Relaxed structures: Fm-3m Pt(110) on Fm-3m Co2FeSi(110)

2 cells of Pt(110) on 1 of Co2FeSi(110), with [001] along [1-10]; the film is strained by +0.4% and +0.4% in the plane and −0.2% along its normal. The learned potential PET-MAD placed the film on the substrate, for up to three pairs of terminations. DFT then relaxed up to 6 Å on each side of the interface, with the rest of the substrate held and the rest of the film rigid, and the same atoms of each slab alone.

The interface (Co12Fe6Pt18Si6), relaxed in r2SCAN+rVV10:
42
Lattice="3.9508 0 0 0 5.5873 0 0 0 35.84" pbc="T T F"
Si 1.975 0 6.526
Co 0 1.397 6.526
Fe 1.975 2.794 6.526
Co 0 4.19 6.526
Fe 0 0 8.501
Co 1.975 1.397 8.501
Si 0 2.794 8.501
Co 1.975 4.19 8.501
Si 1.975 0 10.477
Co 0 1.397 10.477
Fe 1.975 2.794 10.477
Co 0 4.19 10.477
Fe 0.001 0 12.441
Co 1.976 1.395 12.447
Si 0 2.794 12.435
Co 1.976 4.192 12.447
Co 0.001 1.406 14.381
Co 0.001 4.182 14.381
Si 1.976 0 14.45
Fe 1.976 2.794 14.47
Fe 0.001 0.001 16.302
Co 1.977 1.396 16.387
Si 0.001 2.794 16.358
Co 1.977 4.192 16.387
Pt 0.004 1.416 18.322
Pt 0.004 4.173 18.322
Pt 1.979 0.002 19.667
Pt 1.979 2.795 19.712
Pt 0.005 1.397 21.079
Pt 0.005 4.195 21.079
Pt 1.982 0.004 22.459
Pt 1.982 2.797 22.47
Pt 0.007 1.402 23.865
Pt 0.007 4.196 23.865
Pt 1.983 0.005 25.221
Pt 1.983 2.798 25.221
Pt 0.009 1.402 26.596
Pt 0.009 4.195 26.596
Pt 1.989 0.003 28.098
Pt 1.989 2.797 28.098
Pt 0.015 1.399 29.26
Pt 0.015 4.192 29.26

The strained slab of Fm-3m Pt(110) alone (Pt18), relaxed in r2SCAN+rVV10:
18
Lattice="3.9508 0 0 0 5.5873 0 0 0 24" pbc="T T F"
Pt 0.023 1.408 6.631
Pt 0.023 4.202 6.631
Pt 1.998 0.011 7.79
Pt 1.998 2.805 7.79
Pt 0.02 1.408 9.289
Pt 0.02 4.202 9.289
Pt 1.994 0.011 10.625
Pt 1.994 2.805 10.625
Pt 0.019 1.409 12.01
Pt 0.019 4.202 12.01
Pt 1.995 0.011 13.366
Pt 1.995 2.805 13.366
Pt 0.02 1.408 14.741
Pt 0.02 4.202 14.741
Pt 2 0.01 16.243
Pt 2 2.803 16.243
Pt 0.026 1.405 17.405
Pt 0.026 4.199 17.405
